Relaxed structures: H6O2ICl

Biaxial strain was applied to H6O2ICl in the (0001) plane. Positive strain is tensile. Indices refer to the conventional cell of the ordered crystal (R3m). The atoms and the rest of the lattice relaxed, so that the only stress is the imposed one.

H6O2ICl (R3m), relaxed in LDA (VASP) (doubtful: it relaxed to a cell whose proportions differ from the given one's by over 8%):
{"group": "R3m", "cell": {"a": 4.887, "c": 18.046}, "sites": [["Cl", "3a", 0, 0, 0.2269], ["H", "9b", 0.2155, 0.431, 0.1981], ["H", "9b", 0.2203, 0.4406, 0.6677], ["I", "3a", 0, 0, 0.7322], ["O", "3a", 0, 0, 0.5161], ["O", "3a", 0, 0, 0.9783]]}

H6O2ICl (R3m), relaxed in optB88-vdW (SIESTA) (doubtful: it relaxed to a cell whose proportions differ from the given one's by over 8%):
{"group": "R3m", "cell": {"a": 4.931, "c": 18.217}, "sites": [["Cl", "3a", 0, 0, 0.7714], ["H", "9b", 0.1009, 0.5504, 0.1356], ["H", "9b", 0.1093, 0.5546, 0.6652], ["I", "3a", 0, 0, 0.2673], ["O", "3a", 0, 0, 0.022], ["O", "3a", 0, 0, 0.4859]]}

H6O2ICl (R3m), -1% biaxial strain in the (0001) plane, relaxed in HSE06+D3 (VASP) (doubtful: two programs disagree under rVV10):
{"group": "R3m", "cell": {"a": 4.907, "c": 20.744}, "sites": [["Cl", "3a", 0, 0, 0.2257], ["H", "9b", 0.2193, 0.4387, 0.198], ["H", "9b", 0.22, 0.11, 0.0013], ["I", "3a", 0, 0, 0.7274], ["O", "3a", 0, 0, 0.5177], ["O", "3a", 0, 0, 0.9824]]}

H6O2ICl (R3m), -1% biaxial strain in the (0001) plane, relaxed in rVV10 (our DFT code) (doubtful: two programs disagree under rVV10):
{"group": "R3m", "cell": {"a": 4.919, "c": 19.707}, "sites": [["Cl", "3a", 0, 0, 0.2286], ["H", "9b", 0.2189, 0.4378, 0.1968], ["H", "9b", 0.2212, 0.1106, 0.0017], ["I", "3a", 0, 0, 0.7324], ["O", "3a", 0, 0, 0.514], ["O", "3a", 0, 0, 0.9805]]}

H6O2ICl (R3m), -1% biaxial strain in the (0001) plane, relaxed in r2SCAN+D3(BJ) (our DFT code) (doubtful: two programs disagree under rVV10):
{"group": "R3m", "cell": {"a": 4.886, "c": 19.917}, "sites": [["Cl", "3a", 0, 0, 0.7716], ["H", "9b", 0.1055, 0.5527, 0.1357], ["H", "9b", 0.11, 0.2201, 0.9989], ["I", "3a", 0, 0, 0.2696], ["O", "3a", 0, 0, 0.0195], ["O", "3a", 0, 0, 0.4845]]}

H6O2ICl (R3m), -1% biaxial strain in the (0001) plane, relaxed in r2SCAN+rVV10 (VASP):
{"group": "R3m", "cell": {"a": 4.889, "c": 19.164}, "sites": [["Cl", "3a", 0, 0, 0.229], ["H", "9b", 0.2186, 0.4371, 0.198], ["H", "9b", 0.2213, 0.1106, 0.0003], ["I", "3a", 0, 0, 0.7316], ["O", "3a", 0, 0, 0.5163], ["O", "3a", 0, 0, 0.9793]]}

H6O2ICl (R3m), -1% biaxial strain in the (0001) plane, relaxed in optB88-vdW (SIESTA) (doubtful: it relaxed to a cell whose proportions differ from the given one's by over 8%):
{"group": "R3m", "cell": {"a": 4.881, "c": 18.65}, "sites": [["Cl", "3a", 0, 0, 0.77], ["H", "9b", 0.0991, 0.5496, 0.1358], ["H", "9b", 0.1076, 0.5538, 0.6655], ["I", "3a", 0, 0, 0.267], ["O", "3a", 0, 0, 0.022], ["O", "3a", 0, 0, 0.4861]]}

H6O2ICl (R3m), -2% biaxial strain in the (0001) plane, relaxed in HSE06+D3 (VASP) (doubtful: two programs disagree under rVV10):
{"group": "R3m", "cell": {"a": 4.858, "c": 21.109}, "sites": [["Cl", "3a", 0, 0, 0.7731], ["H", "9b", 0.1037, 0.5518, 0.1359], ["H", "9b", 0.1109, 0.2218, 0.9986], ["I", "3a", 0, 0, 0.2717], ["O", "3a", 0, 0, 0.0174], ["O", "3a", 0, 0, 0.4831]]}

H6O2ICl (R3m), -2% biaxial strain in the (0001) plane, relaxed in rVV10 (our DFT code) (doubtful: two programs disagree under rVV10):
{"group": "R3m", "cell": {"a": 4.869, "c": 20.095}, "sites": [["Cl", "3a", 0, 0, 0.7702], ["H", "9b", 0.1028, 0.5514, 0.1369], ["H", "9b", 0.1103, 0.5552, 0.665], ["I", "3a", 0, 0, 0.267], ["O", "3a", 0, 0, 0.0194], ["O", "3a", 0, 0, 0.4865]]}

H6O2ICl (R3m), -2% biaxial strain in the (0001) plane, relaxed in r2SCAN+D3(BJ) (our DFT code) (doubtful: two programs disagree under rVV10):
{"group": "R3m", "cell": {"a": 4.837, "c": 20.301}, "sites": [["Cl", "3a", 0, 0, 0.2295], ["H", "9b", 0.2186, 0.4371, 0.1971], ["H", "9b", 0.2218, 0.1109, 0.0012], ["I", "3a", 0, 0, 0.731], ["O", "3a", 0, 0, 0.5149], ["O", "3a", 0, 0, 0.9807]]}

H6O2ICl (R3m), -2% biaxial strain in the (0001) plane, relaxed in r2SCAN+rVV10 (VASP):
{"group": "R3m", "cell": {"a": 4.84, "c": 19.538}, "sites": [["Cl", "3a", 0, 0, 0.2302], ["H", "9b", 0.2177, 0.4354, 0.1976], ["H", "9b", 0.2218, 0.4436, 0.6669], ["I", "3a", 0, 0, 0.7322], ["O", "3a", 0, 0, 0.5157], ["O", "3a", 0, 0, 0.9794]]}

H6O2ICl (R3m), -2% biaxial strain in the (0001) plane, relaxed in optB88-vdW (SIESTA) (doubtful: it relaxed to a cell whose proportions differ from the given one's by over 8%):
{"group": "R3m", "cell": {"a": 4.832, "c": 19.117}, "sites": [["Cl", "3a", 0, 0, 0.7689], ["H", "9b", 0.0974, 0.5487, 0.1361], ["H", "9b", 0.1058, 0.5529, 0.6655], ["I", "3a", 0, 0, 0.2667], ["O", "3a", 0, 0, 0.0218], ["O", "3a", 0, 0, 0.4866]]}

H6O2ICl (R3m), -3% biaxial strain in the (0001) plane, relaxed in HSE06+D3 (VASP) (doubtful: two programs disagree under rVV10):
{"group": "R3m", "cell": {"a": 4.808, "c": 21.491}, "sites": [["Cl", "3a", 0, 0, 0.2279], ["H", "9b", 0.2177, 0.4354, 0.1968], ["H", "9b", 0.2216, 0.4431, 0.6683], ["I", "3a", 0, 0, 0.7291], ["O", "3a", 0, 0, 0.516], ["O", "3a", 0, 0, 0.983]]}

H6O2ICl (R3m), -3% biaxial strain in the (0001) plane, relaxed in rVV10 (our DFT code) (doubtful: two programs disagree under rVV10):
{"group": "R3m", "cell": {"a": 4.82, "c": 20.501}, "sites": [["Cl", "3a", 0, 0, 0.2309], ["H", "9b", 0.2172, 0.4344, 0.196], ["H", "9b", 0.2209, 0.4418, 0.6683], ["I", "3a", 0, 0, 0.7335], ["O", "3a", 0, 0, 0.5129], ["O", "3a", 0, 0, 0.9808]]}

H6O2ICl (R3m), -3% biaxial strain in the (0001) plane, relaxed in r2SCAN+D3(BJ) (our DFT code) (doubtful: two programs disagree under rVV10):
{"group": "R3m", "cell": {"a": 4.787, "c": 20.701}, "sites": [["Cl", "3a", 0, 0, 0.7696], ["H", "9b", 0.1021, 0.5511, 0.1368], ["H", "9b", 0.1097, 0.5549, 0.6653], ["I", "3a", 0, 0, 0.2683], ["O", "3a", 0, 0, 0.0189], ["O", "3a", 0, 0, 0.4859]]}

H6O2ICl (R3m), -3% biaxial strain in the (0001) plane, relaxed in LDA (VASP) (doubtful: it relaxed to a cell whose proportions differ from the given one's by over 8%):
{"group": "R3m", "cell": {"a": 4.741, "c": 19.155}, "sites": [["Cl", "3a", 0, 0, 0.2315], ["H", "9b", 0.213, 0.426, 0.1973], ["H", "9b", 0.2177, 0.4354, 0.6671], ["I", "3a", 0, 0, 0.7336], ["O", "3a", 0, 0, 0.5145], ["O", "3a", 0, 0, 0.9781]]}

H6O2ICl (R3m), -3% biaxial strain in the (0001) plane, relaxed in r2SCAN+rVV10 (VASP):
{"group": "R3m", "cell": {"a": 4.791, "c": 19.932}, "sites": [["Cl", "3a", 0, 0, 0.7688], ["H", "9b", 0.1004, 0.5502, 0.1362], ["H", "9b", 0.1085, 0.5542, 0.6663], ["I", "3a", 0, 0, 0.2672], ["O", "3a", 0, 0, 0.0204], ["O", "3a", 0, 0, 0.485]]}

H6O2ICl (R3m), -3% biaxial strain in the (0001) plane, relaxed in optB88-vdW (SIESTA) (doubtful: it relaxed to a cell whose proportions differ from the given one's by over 8%):
{"group": "R3m", "cell": {"a": 4.783, "c": 19.601}, "sites": [["Cl", "3a", 0, 0, 0.2321], ["H", "9b", 0.2146, 0.4292, 0.1968], ["H", "9b", 0.2187, 0.4374, 0.6679], ["I", "3a", 0, 0, 0.7336], ["O", "3a", 0, 0, 0.5128], ["O", "3a", 0, 0, 0.9786]]}

H6O2ICl (R3m), -3% biaxial strain in the (0001) plane, other dimensions held, relaxed in HSE06+D3 (VASP) (doubtful: two programs disagree under rVV10):
{"group": "R3m", "cell": {"a": 4.808, "c": 20.383}, "sites": [["Cl", "3a", 0, 0, 0.229], ["H", "9b", 0.2175, 0.4351, 0.1972], ["H", "9b", 0.2215, 0.4431, 0.6676], ["I", "3a", 0, 0, 0.7309], ["O", "3a", 0, 0, 0.5159], ["O", "3a", 0, 0, 0.9812]]}

H6O2ICl (R3m), -3% biaxial strain in the (0001) plane, other dimensions held, relaxed in rVV10 (our DFT code) (doubtful: two programs disagree under rVV10):
{"group": "R3m", "cell": {"a": 4.82, "c": 19.338}, "sites": [["Cl", "3a", 0, 0, 0.2323], ["H", "9b", 0.217, 0.434, 0.1965], ["H", "9b", 0.2209, 0.4418, 0.6675], ["I", "3a", 0, 0, 0.7353], ["O", "3a", 0, 0, 0.5128], ["O", "3a", 0, 0, 0.9787]]}

H6O2ICl (R3m), -3% biaxial strain in the (0001) plane, other dimensions held, relaxed in r2SCAN+D3(BJ) (our DFT code) (doubtful: two programs disagree under rVV10):
{"group": "R3m", "cell": {"a": 4.787, "c": 19.554}, "sites": [["Cl", "3a", 0, 0, 0.7682], ["H", "9b", 0.1016, 0.5508, 0.1362], ["H", "9b", 0.1096, 0.5548, 0.6663], ["I", "3a", 0, 0, 0.2665], ["O", "3a", 0, 0, 0.021], ["O", "3a", 0, 0, 0.4858]]}

H6O2ICl (R3m), -3% biaxial strain in the (0001) plane, other dimensions held, relaxed in r2SCAN+rVV10 (VASP):
{"group": "R3m", "cell": {"a": 4.791, "c": 18.827}, "sites": [["Cl", "3a", 0, 0, 0.7675], ["H", "9b", 0.0999, 0.5499, 0.1357], ["H", "9b", 0.1084, 0.5542, 0.6672], ["I", "3a", 0, 0, 0.2654], ["O", "3a", 0, 0, 0.0225], ["O", "3a", 0, 0, 0.485]]}

H6O2ICl (R3m), -3% biaxial strain in the (0001) plane, other dimensions held, relaxed in optB88-vdW (SIESTA) (doubtful: it relaxed to a cell whose proportions differ from the given one's by over 8%):
{"group": "R3m", "cell": {"a": 4.783, "c": 18.224}, "sites": [["Cl", "3a", 0, 0, 0.2334], ["H", "9b", 0.2144, 0.4287, 0.1976], ["H", "9b", 0.2187, 0.4374, 0.6669], ["I", "3a", 0, 0, 0.7358], ["O", "3a", 0, 0, 0.5128], ["O", "3a", 0, 0, 0.9758]]}
